Relaxed structures: I-43m Li3NbO4(110) on F-43m GaAs(110)

1 cell of Li3NbO4(110) on 2 of GaAs(110), with [1-11] along [1-1-2]; the film is strained by −4.4% and −4.4% in the plane and +3.1% along its normal. The learned potential PET-MAD placed the film on the substrate, for up to three pairs of terminations. DFT then relaxed up to 6 Å on each side of the interface, with the rest of the substrate held and the rest of the film rigid, and the same atoms of each slab alone.

The interface (24 As, 24 Ga, 36 Li, 12 Nb and 48 O atoms), relaxed in r2SCAN+rVV10:
144
Lattice="3.9949 5.6497 0 -3.9949 5.6497 0 0 0 56" pbc="T T F"
As -0.008 1.229 6.841
As -0.008 6.878 6.841
Ga -2.005 8.071 7.51
Ga 1.99 8.071 7.51
Ga -0.001 0.015 8.994
Ga -0.001 5.665 8.994
As -2 4.246 9.094
As 1.995 4.246 9.094
As -0.001 1.387 11.06
As -0.001 7.037 11.06
Ga -1.998 8.46 11.092
Ga 1.997 8.46 11.092
Ga 0 0 13.074
As -1.998 4.237 13.074
As 1.997 4.237 13.074
Ga 0 5.65 13.074
As 0 1.412 15.071
Ga -1.997 2.825 15.071
Ga 1.997 2.825 15.071
As 0 7.062 15.071
Ga 0 0 17.069
As -1.998 4.237 17.069
As 1.997 4.237 17.069
Ga 0 5.65 17.069
As 0 1.412 19.066
Ga -1.997 2.825 19.066
Ga 1.997 2.825 19.066
As 0 7.062 19.066
Ga 0 0 21.063
As -1.998 4.237 21.063
As 1.997 4.237 21.063
Ga 0 5.65 21.063
As 0 1.412 23.061
Ga -1.997 2.825 23.061
Ga 1.997 2.825 23.061
As 0 7.062 23.061
As -2.008 4.251 25.034
Ga 3.985 5.658 25.034
As 2.008 4.22 25.073
Ga 0.009 5.648 25.087
As -0.007 1.526 26.99
Ga 1.926 8.492 27.021
As 0.009 6.996 27.144
Ga -1.927 8.495 27.12
Ga -0.086 10.983 28.487
Ga 0.067 5.362 29.036
As -2.09 4.158 29.069
As 2.095 4.02 29.266
O -0.069 5.889 30.972
Li -1.923 2.735 31.169
O -0.045 2.929 31.244
Li -1.962 6.141 31.181
Nb -0.066 4.424 32.233
O -1.971 4.481 32.464
Li -0.022 7.234 32.554
Li -0.01 1.674 32.671
O -2.027 7.256 32.68
O 1.92 7.293 32.67
O 1.937 4.461 32.755
Li 0.079 10.108 32.755
Li -2.118 3.165 34.049
Li -2.111 5.758 34.048
O 0.01 5.769 34.041
O -0.068 0.222 34.054
O 0.015 3.146 34.051
Nb 2.062 6.105 34.084
Nb -1.908 8.467 34.079
O -0.055 8.707 34.055
O 1.918 4.464 35.471
O -1.998 4.464 35.57
O 1.965 7.246 35.564
O -2.024 7.336 35.564
Li 0.061 10.121 35.587
Li 0.004 1.518 35.764
Nb -0.151 4.465 35.78
Li 0.004 7.414 35.776
Li -2.056 2.911 37.036
O -0.026 3.078 37.023
O -0.025 5.851 37.025
Li -2.057 6.022 37.038
O -0.025 0.203 37.204
Li 1.94 2.911 37.191
Li 1.939 6.022 37.187
O -0.027 8.727 37.205
Nb -0.156 10.116 38.447
Li -0.002 1.757 38.473
Li 0.004 7.176 38.479
O 1.993 4.465 38.647
Li 0.062 4.471 38.661
O -2.036 7.259 38.692
O 1.965 7.326 38.691
O -2.08 4.471 38.786
O 0.004 0.122 40.161
Nb -1.904 2.818 40.162
O -0.069 3.071 40.161
Li 1.838 3.154 40.159
Li 1.837 5.771 40.16
O -0.073 5.868 40.161
Nb -1.909 6.116 40.161
O 0.015 8.799 40.162
O -2.08 4.471 41.535
O -2.035 7.259 41.63
O 1.967 7.326 41.632
Li 0.063 4.471 41.657
O 1.991 4.465 41.674
Li -0.001 1.756 41.845
Li 0.005 7.177 41.838
Nb -0.158 10.115 41.873
O -0.025 0.201 43.118
Li 1.939 2.911 43.13
Li 1.937 6.022 43.131
O -0.026 8.728 43.116
Li -2.055 2.911 43.284
O -0.027 3.078 43.298
O -0.025 5.853 43.297
Li -2.056 6.022 43.28
Li 0.01 1.52 44.538
Nb -0.156 4.466 44.545
Li 0.009 7.411 44.537
O 1.972 7.248 44.746
O -2.022 7.33 44.745
Li 0.069 10.116 44.723
O -2.001 4.464 44.758
O 1.921 4.465 44.84
O -0.052 0.224 46.244
Nb 2.082 6.104 46.214
Nb -1.912 8.474 46.215
O -0.052 8.704 46.243
Li -2.1 3.168 46.268
O 0.023 3.163 46.273
Li -2.1 5.757 46.273
O 0.023 5.763 46.271
Li 0.109 10.112 47.492
O 1.967 4.463 47.586
O -2.042 7.275 47.619
O 1.951 7.301 47.617
Li -0.01 1.732 47.664
Li -0.009 7.192 47.663
O -2.008 4.464 47.984
Nb -0.016 4.46 48.163
Li -1.893 2.778 49.026
Li -1.889 6.144 49.026
O -0.05 2.958 49.196
O -0.045 5.964 49.194

The strained slab of I-43m Li3NbO4(110) alone (36 Li, 12 Nb and 48 O atoms), relaxed in r2SCAN+rVV10:
96
Lattice="3.9949 5.6497 0 -3.9949 5.6497 0 0 0 32" pbc="T T F"
O -0.055 2.994 6.964
O -0.055 5.987 6.964
Li -1.899 2.811 7.109
Li -1.899 6.17 7.109
Nb -0.025 4.49 8
O -2.009 4.491 8.184
Li -0.019 1.743 8.485
Li -0.019 7.238 8.484
O -2.053 7.3 8.535
O 1.942 7.332 8.535
O 1.958 4.491 8.574
Li 0.094 10.14 8.654
O -0.063 0.251 9.912
Li -2.106 3.193 9.879
O 0.014 3.185 9.888
Li -2.106 5.788 9.877
O 0.013 5.796 9.888
Nb 2.069 6.13 9.937
Nb -1.926 8.502 9.938
O -0.062 8.731 9.912
O 1.917 4.491 11.315
O -2.005 4.491 11.4
O 1.966 7.271 11.412
O -2.028 7.361 11.413
Li 0.061 10.141 11.434
Li 0.002 1.544 11.612
Nb -0.16 4.491 11.615
Li 0.001 7.439 11.614
Li -2.061 2.937 12.876
O -0.032 3.104 12.863
O -0.031 5.877 12.865
Li -2.063 6.048 12.877
O -0.03 0.23 13.043
Li 1.934 2.937 13.031
Li 1.933 6.049 13.026
O -0.033 8.754 13.045
Li -0.008 1.784 14.312
Li -0.002 7.202 14.318
Nb -0.161 10.142 14.286
Li 0.057 4.498 14.5
O 1.988 4.491 14.487
O -2.042 7.285 14.531
O 1.959 7.353 14.53
O -2.085 4.497 14.625
O -0.002 0.148 16
Nb -1.909 2.845 16.001
O -0.074 3.097 16
Li 1.833 3.181 15.998
Li 1.831 5.797 15.999
O -0.078 5.894 16
Nb -1.915 6.142 16
O 0.01 8.825 16.002
O -2.086 4.498 17.375
Li 0.057 4.497 17.497
O 1.986 4.492 17.514
O -2.04 7.286 17.469
O 1.962 7.352 17.472
Li -0.006 1.782 17.685
Li 0 7.203 17.678
Nb -0.163 10.141 17.713
O -0.031 0.227 18.958
Li 1.934 2.937 18.969
Li 1.932 6.048 18.97
O -0.032 8.754 18.956
Li -2.061 2.937 19.124
O -0.033 3.104 19.138
O -0.03 5.879 19.136
Li -2.061 6.049 19.119
Li 0.005 1.547 20.378
Nb -0.161 4.492 20.385
Li 0.003 7.438 20.376
O -2.007 4.49 20.598
O 1.966 7.274 20.585
O -2.027 7.357 20.584
Li 0.063 10.142 20.562
O 1.916 4.491 20.679
O -0.057 0.251 22.083
Li -2.105 3.194 22.107
O 0.017 3.19 22.113
Li -2.106 5.784 22.112
O 0.018 5.79 22.11
Nb 2.077 6.13 22.053
Nb -1.918 8.5 22.055
O -0.057 8.73 22.082
Li 0.104 10.139 23.331
O 1.961 4.489 23.426
Li -0.015 1.758 23.503
Li -0.015 7.218 23.503
O -2.048 7.302 23.458
O 1.945 7.328 23.457
O -2.014 4.49 23.824
Nb -0.022 4.487 24.003
Li -1.899 2.805 24.866
Li -1.894 6.171 24.866
O -0.056 2.984 25.035
O -0.051 5.99 25.034

The interface (24 As, 24 Ga, 36 Li, 12 Nb and 48 O atoms), relaxed in r2SCAN+rVV10:
144
Lattice="3.9949 5.6497 0 -3.9949 5.6497 0 0 0 56" pbc="T T F"
As -0.008 1.229 6.825
As -0.008 6.878 6.825
Ga -2.005 8.071 7.494
Ga 1.99 8.071 7.494
Ga -0.001 0.015 8.978
Ga -0.001 5.665 8.978
As -2 4.246 9.078
As 1.995 4.246 9.078
As -0.001 1.387 11.044
As -0.001 7.037 11.044
Ga -1.998 8.46 11.076
Ga 1.997 8.46 11.076
Ga 0 0 13.057
As -1.998 4.237 13.057
As 1.997 4.237 13.057
Ga 0 5.65 13.057
As 0 1.412 15.055
Ga -1.997 2.825 15.055
Ga 1.997 2.825 15.055
As 0 7.062 15.055
Ga 0 0 17.052
As -1.998 4.237 17.052
As 1.997 4.237 17.052
Ga 0 5.65 17.052
As 0 1.412 19.05
Ga -1.997 2.825 19.05
Ga 1.997 2.825 19.05
As 0 7.062 19.05
Ga 0 0 21.047
As -1.998 4.237 21.047
As 1.997 4.237 21.047
Ga 0 5.65 21.047
As 0 1.412 23.045
Ga -1.997 2.825 23.045
Ga 1.997 2.825 23.045
As 0 7.062 23.045
Ga -0.002 0.006 25.015
As -2.013 4.234 25.025
As 2.004 4.231 25.051
Ga -0.007 5.645 25.073
As -0.005 1.525 26.968
Ga 1.921 8.475 27.021
As -0.003 6.979 27.137
Ga -1.923 8.484 27.074
Ga -0.071 10.988 28.468
Ga -0.024 5.344 29.045
As -2.126 4.115 29.065
As 2.068 4.034 29.218
O 0.061 5.846 30.98
Li 1.934 5.795 31.216
Li -2.043 2.931 31.261
O -0.145 2.993 31.267
Nb -0.221 4.452 32.298
Li -0.169 7.24 32.386
O 1.887 7.237 32.548
Li 0.08 1.655 32.564
O -2.066 4.438 32.565
O 1.921 4.539 32.717
O -2.039 7.309 32.731
Li 0.068 10.16 32.828
O -0.112 0.298 34.073
Li -2.173 3.23 34.134
O -0.015 3.213 34.075
Li -2.158 5.84 34.064
O -0.029 5.83 34.053
Nb 2.022 6.177 34.099
Nb -1.932 8.531 34.072
O -0.08 8.773 34.096
O 1.884 4.58 35.471
O 1.926 7.353 35.542
O -2.033 4.552 35.599
O -2.058 7.428 35.585
Li 0.02 10.204 35.608
Li -0.017 1.612 35.761
Nb -0.184 4.556 35.795
Li -0.047 7.509 35.785
Li -2.087 3.003 37.05
O -0.058 3.17 37.037
O -0.057 5.942 37.039
Li -2.089 6.114 37.051
O -0.056 0.295 37.217
Li 1.908 3.002 37.205
Li 1.907 6.114 37.2
O -0.059 8.819 37.219
Li -0.034 1.849 38.486
Li -0.028 7.267 38.492
Nb -0.187 10.207 38.46
Li 0.031 4.563 38.674
O 1.962 4.556 38.661
O -2.068 7.35 38.705
O 1.933 7.418 38.704
O -2.111 4.563 38.799
O -0.028 0.214 40.174
Nb -1.936 2.91 40.175
O -0.1 3.163 40.174
Li 1.807 3.246 40.172
Li 1.805 5.863 40.173
O -0.104 5.959 40.174
Nb -1.941 6.207 40.174
O -0.016 8.89 40.176
O -2.112 4.563 41.549
O -2.067 7.351 41.643
O 1.936 7.418 41.646
Li 0.031 4.562 41.671
O 1.96 4.557 41.688
Li -0.032 1.848 41.859
Li -0.026 7.269 41.852
Nb -0.189 10.206 41.887
O -0.057 0.293 43.132
Li 1.908 3.002 43.143
Li 1.906 6.114 43.144
O -0.058 8.819 43.13
Li -2.087 3.002 43.298
O -0.059 3.169 43.312
O -0.056 5.945 43.31
Li -2.087 6.114 43.293
Li -0.003 1.612 44.557
Nb -0.19 4.558 44.558
Li -0.046 7.506 44.559
Li 0.032 10.188 44.727
O -2.034 4.549 44.757
O -2.057 7.429 44.759
O 1.936 7.357 44.776
O 1.889 4.576 44.863
O -0.091 0.306 46.225
Li -2.155 3.233 46.244
Nb 2.049 6.175 46.203
O -0.077 8.756 46.238
O -0.006 3.237 46.292
Li -2.15 5.836 46.304
O -0.009 5.836 46.278
Nb -1.941 8.538 46.266
Li 0.079 10.178 47.429
O -2.046 7.33 47.617
O 1.966 4.547 47.653
O 1.942 7.272 47.734
Li 0.056 1.758 47.775
O -2.102 4.456 47.847
Li -0.13 7.197 47.755
Nb -0.219 4.497 48.122
Li -2.063 2.946 49.003
Li 1.913 5.862 49.029
O -0.215 3.03 49.197
O 0.116 5.929 49.207

The strained slab of I-43m Li3NbO4(110) alone (36 Li, 12 Nb and 48 O atoms), relaxed in r2SCAN+rVV10:
96
Lattice="3.9949 5.6497 0 -3.9949 5.6497 0 0 0 32" pbc="T T F"
O -0.213 3.048 6.979
O 0.086 5.94 6.963
Li 1.89 5.881 7.125
Li -2.059 2.966 7.157
Nb -0.229 4.512 8.054
O -2.108 4.466 8.331
Li 0.038 1.742 8.384
Li -0.15 7.233 8.397
O 1.925 7.285 8.43
O 1.944 4.56 8.516
O -2.069 7.339 8.556
Li 0.058 10.19 8.722
O -0.11 0.313 9.941
Nb 2.032 2.9 9.903
Li -2.167 3.239 9.925
O -0.022 3.242 9.889
Li -2.166 5.854 9.872
O -0.026 5.851 9.892
O -0.095 8.771 9.926
Nb 2.027 6.182 9.961
O 1.878 4.588 11.305
O -2.046 4.56 11.417
O -2.069 7.442 11.413
O 1.921 7.367 11.389
Li 0.017 10.2 11.444
Li -0.019 1.62 11.603
Nb -0.203 4.566 11.617
Li -0.062 7.519 11.607
Li -2.1 3.013 12.876
O -0.071 3.18 12.863
O -0.07 5.953 12.865
Li -2.102 6.124 12.878
O -0.069 0.305 13.044
Li 1.895 3.013 13.031
Li 1.895 6.124 13.027
O -0.072 8.829 13.045
Li -0.046 1.859 14.313
Li -0.04 7.278 14.319
Nb -0.2 10.218 14.287
Li 0.018 4.573 14.501
O 1.949 4.567 14.488
O -2.08 7.361 14.532
O 1.921 7.428 14.531
O -2.124 4.573 14.626
O -0.041 0.224 16.001
Nb -1.948 2.921 16.002
O -0.113 3.173 16.001
Li 1.794 3.256 15.999
Li 1.793 5.873 16
O -0.117 5.97 16.001
Nb -1.953 6.218 16.001
O -0.029 8.901 16.002
O -2.124 4.573 17.375
Li 0.019 4.573 17.497
O 1.947 4.567 17.514
O -2.079 7.361 17.47
O 1.923 7.428 17.472
Li -0.045 1.858 17.685
Li -0.039 7.279 17.679
Nb -0.202 10.217 17.713
O -0.07 0.303 18.958
Li 1.895 3.013 18.97
Li 1.893 6.124 18.971
O -0.071 8.83 18.956
Li -2.099 3.013 19.125
O -0.071 3.18 19.138
O -0.069 5.955 19.137
Li -2.1 6.124 19.12
Li -0.015 1.623 20.384
Nb -0.202 4.568 20.385
Li -0.059 7.516 20.385
O -2.047 4.56 20.583
O -2.069 7.439 20.585
O 1.924 7.368 20.603
Li 0.02 10.199 20.553
O 1.876 4.587 20.689
Nb 2.037 6.185 22.029
O -0.103 0.316 22.052
Nb 2.041 2.898 22.092
Li -2.167 3.244 22.071
O -0.018 3.247 22.119
Li -2.162 5.847 22.13
O -0.022 5.846 22.105
O -0.09 8.767 22.065
Li 0.067 10.189 23.256
O -2.058 7.341 23.444
O 1.953 4.558 23.48
Li 0.044 1.769 23.602
Li -0.142 7.208 23.582
O 1.929 7.283 23.561
O -2.114 4.466 23.674
Nb -0.231 4.508 23.948
Li -2.076 2.956 24.83
Li 1.901 5.873 24.855
O -0.228 3.041 25.024
O 0.103 5.939 25.033
